Relaxed structures: Im-3m Nb(110) on P-4m2 Ga2AsP(100) [zincblende (110)]

6 cells of Nb(110) on 2 of Ga2AsP(100), with [1-1-1] along [001]; the film is strained by −2.5% and −3.0% in the plane and +4.7% along its normal. The learned potential PET-MAD placed the film on the substrate, for up to three pairs of terminations. DFT then relaxed up to 6 Å on each side of the interface, with the rest of the substrate held and the rest of the film rigid, and the same atoms of each slab alone.

The strained slab of Im-3m Nb(110) alone (Nb30), relaxed in r2SCAN+rVV10:
30
Lattice="0 5.5611 0 -7.8245 0 0 0 0 23.04" pbc="T T F"
Nb -7.711 0.248 6.784
Nb -2.495 1.173 6.785
Nb -5.105 2.104 6.785
Nb -7.712 3.027 6.785
Nb -2.495 3.953 6.785
Nb -5.105 4.884 6.786
Nb -3.798 0.247 9.105
Nb -6.407 1.175 9.107
Nb -1.19 2.1 9.106
Nb -3.799 3.028 9.105
Nb -6.407 3.955 9.107
Nb -1.19 4.881 9.106
Nb -7.711 0.247 11.517
Nb -2.494 1.174 11.517
Nb -5.103 2.101 11.517
Nb -7.711 3.028 11.517
Nb -2.494 3.955 11.517
Nb -5.103 4.882 11.517
Nb -3.8 0.249 13.953
Nb -6.408 1.176 13.953
Nb -1.192 2.103 13.953
Nb -3.8 3.029 13.953
Nb -6.408 3.956 13.953
Nb -1.192 4.883 13.953
Nb -7.713 0.245 16.267
Nb -2.497 1.172 16.267
Nb -5.105 2.099 16.267
Nb -7.713 3.026 16.267
Nb -2.497 3.952 16.267
Nb -5.105 4.879 16.267

The interface (As12Ga24Nb30P12), relaxed in r2SCAN+rVV10:
78
Lattice="0 5.5611 0 -7.8245 0 0 0 0 48" pbc="T T F"
P -5.868 2.947 7.199
P -1.956 2.947 7.199
Ga -3.914 1.808 7.74
Ga -0.001 1.808 7.74
Ga -5.863 4.116 9.267
Ga -1.951 4.116 9.267
As -7.82 5.553 9.311
As -3.908 5.553 9.311
Ga -7.823 1.444 11.281
Ga -3.91 1.444 11.281
P -5.867 2.796 11.268
P -1.955 2.796 11.268
As -3.912 0 13.229
As 0 0 13.229
Ga -5.868 4.122 13.229
Ga -1.956 4.122 13.229
Ga -3.912 1.439 15.185
Ga 0 1.439 15.185
P -5.868 2.781 15.185
P -1.956 2.781 15.185
As -3.912 0 17.141
As 0 0 17.141
Ga -5.868 4.122 17.141
Ga -1.956 4.122 17.141
Ga -3.912 1.439 19.097
Ga 0 1.439 19.097
P -5.868 2.781 19.097
P -1.956 2.781 19.097
As -3.912 0 21.053
As 0 0 21.053
Ga -5.868 4.122 21.053
Ga -1.956 4.122 21.053
Ga -3.912 1.439 23.009
Ga 0 1.439 23.009
P -5.868 2.781 23.009
P -1.956 2.781 23.009
Ga -1.95 4.147 24.939
As 0.001 0.018 24.983
Ga -5.887 4.123 24.957
As -3.926 5.55 24.975
Ga -3.92 1.46 26.902
P -5.875 2.788 26.911
P -1.972 2.784 26.861
Ga -0.02 1.437 26.97
Ga -2.044 3.835 28.937
Ga -5.863 3.948 28.944
As -7.821 5.551 28.965
As -3.897 0.356 29.071
Nb -5.723 0.129 31.068
Nb -3.086 1.998 31.112
Nb -0.499 1.152 31.247
Nb -0.455 3.867 31.168
Nb -3.059 4.763 31.285
Nb -5.678 2.882 31.4
Nb -1.823 0.157 33.63
Nb -4.418 1.04 33.614
Nb -7.052 2.001 33.645
Nb -1.82 2.935 33.608
Nb -4.407 3.833 33.647
Nb -7.033 4.785 33.595
Nb -5.75 0.128 36.052
Nb -0.533 1.054 36.052
Nb -3.142 1.981 36.052
Nb -5.75 2.908 36.052
Nb -0.533 3.835 36.052
Nb -3.142 4.762 36.052
Nb -1.839 0.129 38.488
Nb -4.447 1.056 38.488
Nb -7.056 1.983 38.488
Nb -1.839 2.91 38.488
Nb -4.447 3.836 38.488
Nb -7.056 4.763 38.488
Nb -5.752 0.125 40.802
Nb -0.536 1.052 40.802
Nb -3.144 1.979 40.802
Nb -5.752 2.905 40.802
Nb -0.536 3.832 40.802
Nb -3.144 4.759 40.802
